Relaxed point defects in Zn5Te4Se (P3m1)

Each is one defect in a periodic cell, named by the atoms that it adds and removes. Nearby atoms may have rearranged, and its site needn't be the most stable one. Unless it was free, the lattice is the bulk crystal's, which may come from another functional.

One interstitial Se atom (Se9Te32Zn40, charge -1, atomic moments summing to 0.6 μB), relaxed in r2SCAN+rVV10:
81
Lattice="8.4617 0 0 4.2309 7.328 0 0 0 34.8023" pbc="T T T"
Zn 2.11 3.596 0.037
Zn 12.656 7.302 0.099
Te 4.198 0.015 2.645
Te 6.324 3.644 2.631
Te 2.096 3.625 2.689
Te 12.666 7.322 2.733
Zn 4.218 2.42 3.613
Zn 8.419 2.438 3.613
Zn 6.332 6.072 3.571
Zn 10.516 6.077 3.565
Se 6.344 6.127 6.043
Se 10.563 6.13 6.04
Se 4.228 2.474 6.067
Se 8.448 2.476 6.069
Zn 4.237 0.037 6.731
Zn 8.466 0.037 6.719
Zn 10.58 3.709 6.736
Zn 6.351 3.71 6.751
Te 6.321 3.66 9.393
Te 10.552 3.658 9.381
Te 8.436 7.321 9.377
Te 12.665 7.317 9.369
Zn 4.196 2.424 10.309
Zn 8.43 2.42 10.308
Zn 6.311 6.095 10.31
Zn 10.542 6.09 10.309
Se 4.272 2.464 12.752
Se 8.503 2.463 12.751
Se 6.387 6.131 12.752
Se 10.618 6.13 12.751
Zn 0.059 0.036 13.455
Zn 4.291 0.037 13.455
Zn 2.176 3.702 13.453
Zn 6.406 3.702 13.451
Te 2.158 3.645 16.08
Te 6.386 3.644 16.079
Te 4.274 7.304 16.084
Te 8.507 7.307 16.083
Zn 4.266 2.411 17.024
Zn 8.496 2.411 17.016
Zn 6.388 6.074 17.027
Zn 10.615 6.074 17.035
Te 4.294 2.468 19.632
Te 8.519 2.465 19.624
Te 6.409 6.128 19.635
Te 10.64 6.13 19.641
Zn 0.076 0.041 20.585
Zn 4.302 0.04 20.588
Zn 2.183 3.694 20.578
Zn 6.42 3.7 20.592
Te 4.261 0.017 23.181
Te 2.154 3.634 23.172
Te 6.409 3.64 23.19
Te 4.271 7.312 23.177
Zn 6.381 6.077 24.122
Zn 10.584 6.069 24.091
Zn 4.27 2.45 24.164
Zn 8.508 2.401 24.186
Te 6.436 6.176 26.704
Te 10.708 6.205 26.653
Te 4.283 2.539 26.758
Te 8.517 2.5 26.791
Zn 4.358 0.075 27.642
Zn 6.404 3.781 27.726
Zn 10.628 3.818 27.66
Zn 0.179 0.09 27.9
Te 7.089 0.287 30.135
Se 1.587 0.407 30.083
Te 4.255 0.04 30.254
Te 6.424 3.787 30.336
Te 10.499 3.817 30.281
Zn 4.227 2.539 30.987
Zn 8.586 2.24 31.21
Zn 5.515 5.87 31.491
Zn 11.546 5.626 31.734
Te 4.223 2.515 33.76
Te 8.456 2.375 33.866
Te 6.339 6.158 33.966
Te 10.515 6.072 34.059
Zn 6.356 3.689 34.75
Zn 4.204 0.142 34.763

One interstitial Te atom (Se8Te33Zn40, charge -2), loosely relaxed in r2SCAN+rVV10:
81
Lattice="8.4617 0 0 4.2309 7.328 0 0 0 34.8023" pbc="T T T"
Zn 4.2 0.019 0.013
Zn 8.433 0.011 0.009
Zn 6.315 3.68 0.013
Zn 10.54 3.68 0.014
Te 6.283 3.611 2.591
Te 10.493 3.605 2.593
Te 8.392 7.286 2.593
Te 12.623 7.26 2.587
Zn 4.151 2.391 3.561
Zn 8.37 2.352 3.569
Zn 6.271 6.04 3.564
Zn 10.492 6.038 3.559
Se 4.169 2.442 5.945
Se 10.512 6.085 5.946
Se 8.394 2.369 5.958
Se 6.307 6.072 5.952
Zn 4.195 0.031 6.708
Zn 6.32 3.647 6.735
Zn 10.496 3.665 6.722
Zn 4.198 7.27 6.749
Te 2.065 3.445 9.257
Te 6.285 3.515 9.284
Te 4.139 7.091 9.315
Te 8.389 7.244 9.269
Zn 10.398 5.859 10.226
Zn 8.374 2.217 10.266
Zn 6.323 5.933 10.259
Zn 4.23 2.247 10.53
Se 5.719 2.039 12.59
Se 6.538 5.963 12.633
Se 10.247 5.969 12.62
Te 2.609 2.048 12.679
Se 8.333 1.97 12.665
Zn 4.177 6.735 13.3
Zn 4.244 0.112 13.463
Zn 5.377 4.165 13.671
Zn 3.032 4.331 13.863
Te 0.038 0.047 16.041
Te 6.389 3.749 16.14
Te 4.271 0.074 16.155
Te 10.584 3.778 16.278
Zn 8.467 2.457 16.939
Zn 4.273 2.529 17.015
Zn 6.353 6.173 16.999
Zn 10.634 6.22 17.068
Te 4.266 2.518 19.716
Te 8.484 2.513 19.677
Te 6.367 6.204 19.697
Te 10.606 6.216 19.743
Zn 10.607 3.755 20.546
Zn 4.252 0.092 20.608
Zn 8.501 0.104 20.614
Zn 6.39 3.76 20.565
Te 2.13 3.686 23.232
Te 6.365 3.693 23.244
Te 0.024 0.024 23.272
Te 4.251 0.029 23.268
Zn 4.24 2.468 24.146
Zn 10.593 6.112 24.148
Zn 8.474 2.464 24.15
Zn 6.367 6.119 24.158
Te 4.227 2.471 26.792
Te 8.459 2.471 26.796
Te 6.346 6.13 26.801
Te 10.575 6.132 26.793
Zn 4.237 0.036 27.706
Zn 8.466 0.035 27.706
Zn 6.35 3.698 27.709
Zn 10.582 3.7 27.708
Te 6.309 3.645 30.33
Te 10.541 3.648 30.329
Te 8.429 7.313 30.329
Te 12.658 7.311 30.328
Zn 4.181 2.415 31.266
Zn 8.416 2.414 31.263
Zn 6.304 6.078 31.26
Zn 10.533 6.079 31.264
Te 8.421 2.444 33.865
Te 4.188 2.451 33.868
Te 6.311 6.11 33.862
Te 10.536 6.111 33.866

One interstitial Te atom (Se8Te33Zn40, charge -1, atomic moments summing to 0.6 μB), relaxed in r2SCAN+rVV10:
81
Lattice="8.4617 0 0 4.2309 7.328 0 0 0 34.8023" pbc="T T T"
Zn 4.208 0.013 0.001
Zn 8.439 0.007 -0.003
Zn 6.322 3.675 0.008
Zn 10.552 3.673 0.01
Te 6.287 3.601 2.602
Te 10.515 3.6 2.604
Te 8.397 7.27 2.593
Te 12.631 7.262 2.59
Zn 6.275 6.036 3.54
Zn 10.501 6.037 3.536
Zn 4.16 2.366 3.554
Zn 8.389 2.358 3.55
Se 6.314 6.073 5.949
Se 10.531 6.075 5.945
Se 4.185 2.399 5.961
Se 8.413 2.378 5.96
Zn 6.321 3.646 6.672
Zn 10.531 3.654 6.673
Zn 4.206 7.275 6.704
Zn 8.437 7.307 6.711
Te 2.08 3.489 9.235
Te 6.295 3.549 9.244
Te 4.163 7.136 9.301
Te 8.405 7.194 9.313
Zn 8.389 2.268 10.191
Zn 10.478 5.885 10.245
Zn 6.288 5.932 10.293
Zn 4.232 2.272 10.377
Se 5.702 1.999 12.52
Te 2.645 1.978 12.594
Se 8.336 2.144 12.628
Se 6.345 5.959 12.713
Se 10.45 5.987 12.692
Zn 4.165 7.086 13.246
Zn 4.293 0.087 13.54
Zn 5.452 4.012 13.722
Zn 2.934 4.144 13.895
Te 4.241 7.322 16
Te 4.258 0.064 16.182
Te 6.341 3.725 16.185
Te 10.561 3.752 16.319
Zn 8.429 2.4 16.939
Zn 6.337 6.168 17.037
Zn 4.233 2.502 17.121
Zn 10.612 6.203 17.127
Te 8.465 2.508 19.643
Te 6.347 6.204 19.689
Te 4.246 2.521 19.758
Te 10.59 6.218 19.76
Zn 4.223 0.088 20.631
Zn 8.491 0.114 20.633
Zn 6.385 3.763 20.588
Zn 10.571 3.754 20.577
Te 6.351 3.695 23.236
Te 10.57 3.699 23.229
Te 4.233 0.031 23.264
Te 8.474 0.037 23.263
Zn 4.219 2.473 24.146
Zn 8.456 2.471 24.163
Zn 6.346 6.119 24.167
Zn 10.581 6.125 24.154
Te 4.226 2.482 26.78
Te 8.457 2.477 26.792
Te 6.343 6.138 26.795
Te 10.573 6.14 26.787
Zn 4.236 0.047 27.705
Zn 8.465 0.041 27.71
Zn 6.349 3.704 27.712
Zn 10.581 3.707 27.709
Te 6.321 3.65 30.33
Te 10.553 3.654 30.328
Te 8.438 7.319 30.325
Te 12.668 7.317 30.33
Zn 4.196 2.42 31.263
Zn 8.429 2.42 31.261
Zn 6.314 6.083 31.258
Zn 10.542 6.084 31.261
Te 4.2 2.446 33.87
Te 8.431 2.443 33.87
Te 6.319 6.106 33.865
Te 10.546 6.105 33.868

One interstitial Zn atom (Se8Te32Zn41, charge +1, atomic moments summing to 0.6 μB), relaxed in r2SCAN+rVV10:
81
Lattice="8.4617 0 0 4.2309 7.328 0 0 0 34.8023" pbc="T T T"
Zn 4.239 0.033 0.014
Zn 8.47 0.032 0.014
Zn 6.355 3.697 0.014
Zn 10.586 3.696 0.014
Te 2.109 3.646 2.639
Te 6.34 3.647 2.639
Te 4.225 7.311 2.639
Te 8.455 7.311 2.639
Zn 4.218 2.414 3.563
Zn 8.448 2.413 3.562
Zn 6.333 6.077 3.562
Zn 10.564 6.077 3.56
Se 4.228 2.467 6.017
Se 8.459 2.467 6.016
Se 6.344 6.131 6.017
Se 10.574 6.131 6.014
Zn 4.238 0.039 6.684
Zn 8.468 0.04 6.682
Zn 6.353 3.704 6.683
Zn 10.583 3.704 6.682
Te 6.328 3.642 9.341
Te 10.558 3.648 9.339
Te 8.446 7.307 9.341
Te 12.679 7.31 9.337
Zn 4.202 2.414 10.241
Zn 8.44 2.413 10.241
Zn 6.323 6.077 10.24
Zn 10.559 6.08 10.243
Se 4.252 2.453 12.717
Se 8.496 2.462 12.716
Se 6.382 6.125 12.715
Se 10.621 6.133 12.72
Zn 6.384 3.69 13.328
Zn 0.062 0.037 13.364
Zn 4.277 0.025 13.365
Zn 2.157 3.698 13.355
Te 6.328 3.625 16.007
Te 10.573 3.694 16.038
Te 8.499 7.272 16.049
Te 4.256 7.311 16.062
Zn 4.227 2.41 16.946
Zn 8.418 2.465 16.973
Zn 6.373 6.004 16.984
Zn 10.607 6.095 17.065
Zn 2.074 1.192 18.12
Te 4.227 2.441 19.631
Te 8.436 2.478 19.654
Te 6.355 6.072 19.663
Te 10.594 6.12 19.667
Zn 4.267 0.003 20.649
Zn 8.464 0.025 20.646
Zn 10.587 3.705 20.647
Zn 6.321 3.65 20.726
Te 2.12 3.639 23.236
Te 4.236 7.305 23.236
Te 8.464 7.305 23.238
Te 6.353 3.641 23.289
Zn 4.219 2.403 24.205
Zn 8.47 2.399 24.207
Zn 6.34 6.086 24.207
Zn 10.572 6.07 24.196
Te 4.229 2.464 26.799
Te 8.465 2.464 26.8
Te 6.348 6.132 26.801
Te 10.579 6.128 26.792
Zn 4.242 0.035 27.743
Zn 8.468 0.035 27.745
Zn 6.354 3.7 27.739
Zn 10.585 3.701 27.745
Te 2.113 3.649 30.348
Te 6.344 3.649 30.344
Te 4.229 7.313 30.348
Te 8.459 7.313 30.347
Zn 4.222 2.414 31.277
Zn 8.452 2.415 31.278
Zn 6.337 6.078 31.278
Zn 10.567 6.079 31.278
Te 4.233 2.464 33.891
Te 8.464 2.464 33.891
Te 6.349 6.128 33.891
Te 10.579 6.127 33.892

Te in place of one Zn atom (Se8Te33Zn39, charge +2), relaxed in r2SCAN+rVV10:
80
Lattice="8.4617 0 0 4.2309 7.328 0 0 0 34.8023" pbc="T T T"
Zn 4.252 0.034 0.016
Zn 8.48 0.035 0.005
Zn 2.141 3.699 0.01
Zn 6.364 3.699 0.009
Te 2.108 3.638 2.622
Te 6.332 3.644 2.621
Te 4.22 7.307 2.617
Te 8.453 7.305 2.629
Zn 8.436 2.407 3.545
Zn 4.21 2.407 3.56
Zn 6.317 6.073 3.555
Zn 10.562 6.068 3.55
Se 4.234 2.464 6.009
Se 8.462 2.464 5.994
Se 6.338 6.13 6.002
Se 10.586 6.125 5.998
Zn 4.244 0.028 6.638
Zn 8.468 0.042 6.673
Zn 6.362 3.702 6.66
Zn 10.584 3.698 6.655
Te 8.451 0.037 9.34
Te 6.341 3.66 9.325
Te 10.574 3.66 9.321
Te 8.451 7.287 9.297
Zn 4.221 2.396 10.141
Zn 6.31 6.096 10.198
Zn 10.576 6.098 10.196
Zn 8.452 2.467 10.257
Se 4.269 2.421 12.62
Se 10.634 6.138 12.688
Se 6.368 6.153 12.699
Se 8.488 2.529 12.774
Zn 4.289 0.027 13.309
Zn 0.045 0.072 13.29
Zn 2.214 3.7 13.291
Zn 6.33 3.717 13.3
Te 2.67 3.769 15.972
Te 5.748 3.777 15.965
Te 8.517 7.122 16.013
Te 0.047 0.081 16.053
Te 8.418 2.809 16.687
Zn 6.384 6.092 17.112
Zn 10.636 6.084 17.115
Zn 4.16 2.041 17.265
Te 6.343 6.092 19.692
Te 10.58 6.09 19.692
Te 4.237 2.365 19.782
Te 8.463 2.43 19.817
Zn 2.163 3.685 20.682
Zn 6.331 3.681 20.68
Zn 4.231 7.284 20.676
Zn 8.469 7.263 20.724
Te 2.096 3.617 23.27
Te 6.319 3.618 23.266
Te 8.448 7.257 23.297
Te 12.672 7.302 23.263
Zn 4.201 2.371 24.211
Zn 8.429 2.401 24.229
Zn 6.305 6.052 24.222
Zn 10.568 6.05 24.226
Te 4.232 2.463 26.807
Te 8.459 2.46 26.819
Te 6.34 6.124 26.815
Te 10.587 6.119 26.817
Zn 4.242 0.03 27.725
Zn 10.585 3.691 27.746
Zn 8.471 0.032 27.761
Zn 6.352 3.698 27.752
Te 2.107 3.642 30.347
Te 8.452 7.31 30.334
Te 6.336 3.641 30.353
Te 4.219 7.305 30.361
Zn 4.21 2.405 31.273
Zn 8.444 2.409 31.276
Zn 6.332 6.072 31.273
Zn 10.548 6.071 31.272
Te 4.238 2.458 33.881
Te 8.47 2.465 33.884
Te 6.355 6.128 33.881
Te 10.582 6.125 33.88

Te in place of one Zn atom (Se8Te33Zn39, charge +1, atomic moments summing to 0.6 μB), loosely relaxed in r2SCAN+rVV10:
80
Lattice="8.4617 0 0 4.2309 7.328 0 0 0 34.8023" pbc="T T T"
Zn 4.238 0.028 0.012
Zn 8.467 0.03 0.007
Zn 6.352 3.694 0.009
Zn 10.584 3.693 0.009
Te 2.109 3.639 2.637
Te 6.337 3.643 2.638
Te 4.224 7.309 2.635
Te 8.454 7.303 2.642
Zn 10.568 6.07 3.549
Zn 4.217 2.408 3.556
Zn 8.446 2.411 3.552
Zn 6.327 6.074 3.554
Se 4.227 2.465 6.014
Se 8.459 2.465 6.008
Se 6.339 6.128 6.009
Se 10.582 6.126 6.005
Zn 4.241 0.031 6.648
Zn 8.467 0.04 6.675
Zn 6.355 3.701 6.671
Zn 10.579 3.703 6.673
Te 8.446 0.025 9.343
Te 6.333 3.665 9.333
Te 10.564 3.658 9.334
Te 8.452 7.285 9.303
Zn 4.214 2.392 10.16
Zn 6.312 6.101 10.224
Zn 10.571 6.095 10.224
Zn 8.437 2.455 10.266
Se 4.267 2.397 12.624
Se 6.364 6.15 12.702
Se 10.62 6.134 12.697
Se 8.488 2.517 12.757
Zn 0.036 0.059 13.338
Zn 2.233 3.699 13.305
Zn 6.319 3.711 13.305
Zn 4.274 0.009 13.359
Te 5.684 3.82 15.94
Te 8.507 0.114 16.049
Te 2.645 3.816 15.973
Te 8.506 7.158 16.046
Te 8.377 2.891 16.421
Zn 6.382 6.096 17.14
Zn 10.635 6.135 17.148
Zn 4.118 2.089 17.284
Te 8.491 2.39 19.704
Te 6.349 6.07 19.709
Te 10.591 6.081 19.721
Te 4.251 2.388 19.797
Zn 2.107 3.642 20.662
Zn 6.428 3.634 20.655
Zn 4.247 7.318 20.689
Zn 8.472 7.275 20.699
Te 2.104 3.615 23.258
Te 6.347 3.608 23.252
Te 4.232 7.287 23.277
Te 8.457 7.26 23.284
Zn 4.215 2.382 24.189
Zn 8.451 2.394 24.22
Zn 6.332 6.033 24.217
Zn 10.573 6.043 24.215
Te 4.235 2.454 26.79
Te 8.46 2.451 26.812
Te 6.346 6.113 26.811
Te 10.585 6.108 26.809
Zn 4.243 0.024 27.729
Zn 8.472 0.021 27.747
Zn 2.126 3.677 27.743
Zn 6.353 3.685 27.747
Te 2.113 3.642 30.349
Te 8.458 7.308 30.34
Te 6.343 3.642 30.352
Te 4.228 7.307 30.352
Zn 4.221 2.408 31.277
Zn 8.453 2.41 31.276
Zn 6.338 6.074 31.274
Zn 10.564 6.075 31.274
Te 4.232 2.458 33.895
Te 8.461 2.461 33.893
Te 6.346 6.124 33.893
Te 10.577 6.123 33.892

Zn in place of one Se atom (Se7Te32Zn41, charge +2), relaxed in r2SCAN+rVV10:
80
Lattice="8.4617 0 0 4.2309 7.328 0 0 0 34.8023" pbc="T T T"
Te 4.244 0.004 2.604
Te 6.28 3.699 2.63
Te 4.234 7.214 2.624
Te 10.523 3.628 2.655
Zn 8.367 2.356 3.231
Zn 4.186 2.415 3.536
Zn 10.53 6.066 3.542
Zn 6.4 6.12 3.583
Se 4.237 2.445 5.995
Se 10.55 6.145 5.995
Se 6.379 6.151 6.019
Zn 8.104 2.257 6.145
Zn 4.226 0.032 6.837
Zn 6.184 3.84 6.802
Zn 4.265 7.138 6.795
Zn 2.553 3.947 6.908
Te 4.227 0 9.413
Te 10.536 3.644 9.392
Te 6.308 3.668 9.382
Te 4.213 7.296 9.381
Zn 8.386 2.396 10.331
Zn 6.341 6.101 10.344
Zn 4.19 2.421 10.361
Zn 10.542 6.079 10.359
Se 8.498 2.465 12.735
Se 4.27 2.469 12.765
Se 6.379 6.128 12.752
Se 10.617 6.132 12.764
Zn 0.057 0.04 13.484
Zn 4.282 0.036 13.483
Zn 2.171 3.703 13.481
Zn 6.406 3.703 13.484
Te 2.112 3.636 16.091
Te 6.35 3.637 16.094
Te 4.233 7.303 16.094
Te 8.46 7.3 16.094
Zn 4.222 2.406 17.019
Zn 8.454 2.403 17.028
Zn 6.338 6.067 17.026
Zn 10.57 6.069 17.02
Te 4.236 2.464 19.634
Te 8.467 2.464 19.641
Te 6.351 6.128 19.639
Te 10.583 6.127 19.635
Zn 4.249 0.037 20.569
Zn 8.478 0.037 20.573
Zn 6.362 3.702 20.573
Zn 10.594 3.701 20.571
Te 2.118 3.646 23.188
Te 6.35 3.646 23.19
Te 4.235 7.31 23.19
Te 8.465 7.311 23.187
Zn 4.219 2.406 24.132
Zn 8.451 2.405 24.133
Zn 6.337 6.07 24.133
Zn 10.565 6.07 24.132
Te 4.232 2.462 26.752
Te 8.463 2.462 26.752
Te 6.35 6.127 26.753
Te 10.579 6.126 26.752
Zn 4.247 0.037 27.688
Zn 8.477 0.037 27.683
Zn 6.36 3.701 27.684
Zn 10.591 3.701 27.684
Te 2.113 3.645 30.316
Te 6.345 3.645 30.315
Te 4.231 7.307 30.313
Te 8.466 7.312 30.32
Zn 4.22 2.414 31.224
Zn 8.452 2.409 31.215
Zn 6.34 6.075 31.208
Zn 10.572 6.072 31.224
Te 8.452 2.443 33.872
Te 4.226 2.466 33.876
Te 6.358 6.124 33.857
Te 10.575 6.103 33.877
Zn 0.011 0.004 34.742
Zn 4.245 0.031 34.745
Zn 6.352 3.697 34.742
Zn 10.566 3.67 34.769

Zn in place of one Se atom (Se7Te32Zn41, charge -2), loosely relaxed in r2SCAN+rVV10:
80
Lattice="8.4617 0 0 4.2309 7.328 0 0 0 34.8023" pbc="T T T"
Zn 10.501 3.654 0.045
Zn 6.265 3.652 0.074
Zn 8.397 7.321 0.056
Zn 12.613 7.315 0.073
Te 10.416 3.581 2.635
Te 8.322 7.254 2.646
Te 6.182 3.584 2.666
Te 12.53 7.244 2.665
Zn 4.037 2.348 3.65
Zn 8.293 2.35 3.642
Zn 6.19 6.025 3.625
Zn 10.401 5.991 3.658
Se 8.274 2.373 6.038
Se 6.214 6.073 6.021
Se 4.016 2.393 6.05
Se 10.404 5.99 6.061
Zn 6.156 3.647 6.774
Zn 8.357 7.304 6.816
Zn 12.546 7.253 6.794
Zn 10.368 3.576 6.975
Te 6.132 3.549 9.333
Te 8.326 7.254 9.397
Te 12.478 7.254 9.361
Te 10.197 3.444 9.594
Zn 6.168 6.011 10.252
Zn 3.996 2.396 10.362
Zn 10.425 5.923 10.353
Zn 7.956 2.174 10.983
Zn 6.725 3.738 12.71
Se 6.432 6.186 12.669
Zn 8.6 0.246 12.783
Se 4.367 2.505 12.759
Se 10.669 6.154 12.76
Zn 8.817 2.603 13.243
Zn 4.338 0.074 13.366
Zn 2.346 3.779 13.664
Te 6.64 3.677 15.837
Te 0.203 0.133 15.872
Te 4.405 0.048 16.089
Te 2.484 3.82 16.313
Zn 6.445 6.09 16.803
Zn 8.739 2.528 16.872
Zn 4.608 2.49 16.959
Zn 10.846 6.313 16.982
Te 8.63 2.529 19.598
Te 6.467 6.16 19.565
Te 4.427 2.478 19.673
Te 10.719 6.235 19.681
Zn 4.323 0.045 20.55
Zn 0.177 0.108 20.531
Zn 2.301 3.761 20.463
Zn 6.529 3.754 20.536
Te 0.093 0.024 23.21
Te 4.305 0.006 23.223
Te 2.211 3.679 23.171
Te 6.444 3.689 23.213
Zn 4.311 2.453 24.102
Zn 8.556 2.46 24.111
Zn 6.414 6.113 24.143
Zn 10.658 6.102 24.098
Te 4.261 2.46 26.768
Te 8.494 2.463 26.774
Te 6.368 6.124 26.794
Te 10.605 6.122 26.766
Zn 0.023 0.03 27.706
Zn 4.265 0.025 27.703
Zn 2.153 3.69 27.706
Zn 6.381 3.685 27.706
Te 6.312 3.643 30.336
Te 10.54 3.641 30.335
Te 8.425 7.305 30.334
Te 12.659 7.308 30.335
Zn 4.184 2.409 31.274
Zn 8.41 2.407 31.284
Zn 6.297 6.072 31.287
Zn 10.531 6.074 31.273
Te 4.153 2.425 33.889
Te 8.375 2.421 33.901
Te 6.267 6.089 33.906
Te 10.501 6.088 33.888

Zn in place of one Se atom (Se7Te32Zn41, charge +1, atomic moments summing to 0.5 μB), relaxed in r2SCAN+rVV10:
80
Lattice="8.4617 0 0 4.2309 7.328 0 0 0 34.8023" pbc="T T T"
Te 4.24 0.006 2.611
Te 6.272 3.695 2.634
Te 4.225 7.205 2.627
Te 10.507 3.619 2.667
Zn 8.351 2.343 3.274
Zn 4.176 2.415 3.56
Zn 6.396 6.118 3.596
Zn 10.521 6.06 3.563
Se 4.253 2.452 6.01
Se 6.396 6.164 6.015
Se 10.566 6.157 6.007
Zn 8.137 2.291 6.06
Zn 6.3 3.828 6.724
Zn 4.311 7.259 6.702
Zn 4.228 0.032 6.838
Zn 2.555 3.95 6.9
Te 6.309 3.665 9.341
Te 4.214 7.298 9.331
Te 10.528 3.64 9.389
Te 8.45 7.323 9.422
Zn 4.198 2.431 10.349
Zn 8.37 2.383 10.322
Zn 6.318 6.087 10.341
Zn 10.558 6.082 10.346
Se 8.493 2.461 12.737
Se 4.266 2.465 12.763
Se 6.376 6.126 12.756
Se 10.612 6.128 12.76
Zn 0.053 0.037 13.494
Zn 4.279 0.034 13.495
Zn 2.167 3.7 13.49
Zn 6.402 3.7 13.494
Te 2.114 3.634 16.1
Te 6.351 3.635 16.104
Te 4.234 7.301 16.104
Te 8.463 7.299 16.105
Zn 4.225 2.404 17.037
Zn 8.457 2.402 17.046
Zn 6.341 6.066 17.042
Zn 10.573 6.067 17.038
Te 4.232 2.464 19.648
Te 10.58 6.127 19.648
Te 8.463 2.464 19.655
Te 6.348 6.128 19.652
Zn 4.239 0.033 20.578
Zn 8.468 0.033 20.581
Zn 6.352 3.698 20.581
Zn 10.585 3.698 20.58
Te 2.115 3.641 23.202
Te 6.346 3.641 23.202
Te 4.231 7.304 23.202
Te 8.462 7.305 23.201
Zn 4.225 2.407 24.122
Zn 8.456 2.407 24.122
Zn 6.341 6.071 24.124
Zn 10.571 6.071 24.122
Te 4.233 2.463 26.756
Te 8.463 2.463 26.756
Te 6.348 6.128 26.758
Te 10.578 6.127 26.757
Zn 4.239 0.034 27.67
Zn 8.469 0.032 27.666
Zn 6.354 3.697 27.667
Zn 10.584 3.696 27.666
Te 2.11 3.643 30.312
Te 6.342 3.642 30.313
Te 4.226 7.306 30.312
Te 8.464 7.311 30.317
Zn 4.22 2.414 31.216
Zn 8.452 2.409 31.214
Zn 6.34 6.076 31.204
Zn 10.57 6.072 31.219
Te 8.448 2.438 33.876
Te 4.221 2.466 33.877
Te 6.355 6.122 33.858
Te 10.571 6.099 33.879
Zn 4.241 0.031 34.757
Zn 6.347 3.696 34.756
Zn 10.559 3.667 34.786
Zn 4.238 7.326 34.756

Zn in place of one Se atom (Se7Te32Zn41, charge -1, atomic moments summing to 0.5 μB), relaxed in r2SCAN+rVV10:
80
Lattice="8.4617 0 0 4.2309 7.328 0 0 0 34.8023" pbc="T T T"
Zn 10.549 3.64 0.047
Zn 6.317 3.639 0.059
Zn 8.434 7.304 0.062
Zn 12.663 7.302 0.068
Te 2.043 3.537 2.656
Te 6.289 3.532 2.669
Te 4.168 7.185 2.679
Te 8.403 7.233 2.675
Zn 8.394 2.29 3.631
Zn 6.297 5.959 3.624
Zn 10.486 5.952 3.634
Zn 4.147 2.335 3.657
Se 6.336 5.952 6.046
Se 8.408 2.287 6.054
Se 4.158 2.354 6.087
Se 10.498 5.946 6.056
Zn 4.203 7.175 6.7
Zn 8.435 7.248 6.787
Zn 6.323 3.537 6.864
Zn 10.495 3.524 6.906
Te 4.167 6.862 9.261
Te 8.403 7.211 9.391
Te 6.421 3.35 9.473
Te 10.388 3.348 9.537
Zn 6.36 5.84 10.316
Zn 10.427 5.833 10.349
Zn 4.182 2.34 10.384
Zn 8.376 1.776 10.614
Zn 8.573 0.355 12.749
Se 6.402 6.29 12.702
Se 10.639 6.251 12.732
Se 4.312 2.574 12.793
Zn 8.574 2.862 12.861
Zn 4.297 0.15 13.411
Zn 6.506 3.931 13.38
Zn 2.273 3.869 13.554
Te 8.524 0.273 15.783
Te 4.286 0.125 16.086
Te 6.364 3.845 16.072
Te 10.685 3.864 16.195
Zn 8.497 2.601 16.929
Zn 6.291 6.306 16.889
Zn 10.733 6.357 16.927
Zn 4.31 2.553 17.008
Te 8.52 2.578 19.603
Te 6.372 6.258 19.583
Te 10.645 6.271 19.611
Te 4.3 2.553 19.666
Zn 4.273 0.108 20.541
Zn 6.421 3.825 20.52
Zn 10.646 3.82 20.498
Zn 8.526 0.156 20.559
Te 0.034 0.041 23.206
Te 4.259 0.029 23.193
Te 6.379 3.709 23.183
Te 10.601 3.707 23.17
Zn 4.25 2.47 24.094
Zn 8.485 2.473 24.119
Zn 6.371 6.13 24.128
Zn 10.603 6.13 24.118
Te 4.232 2.47 26.752
Te 8.464 2.473 26.768
Te 6.348 6.133 26.773
Te 10.58 6.133 26.767
Zn 4.238 0.038 27.701
Zn 8.467 0.037 27.703
Zn 6.351 3.698 27.704
Zn 10.586 3.699 27.704
Te 6.329 3.634 30.338
Te 10.558 3.636 30.338
Te 4.213 7.298 30.338
Te 8.442 7.3 30.336
Zn 4.204 2.402 31.278
Zn 8.435 2.399 31.282
Zn 6.32 6.065 31.284
Zn 10.55 6.067 31.279
Te 4.196 2.407 33.902
Te 8.425 2.404 33.908
Te 6.311 6.072 33.91
Te 10.542 6.075 33.904
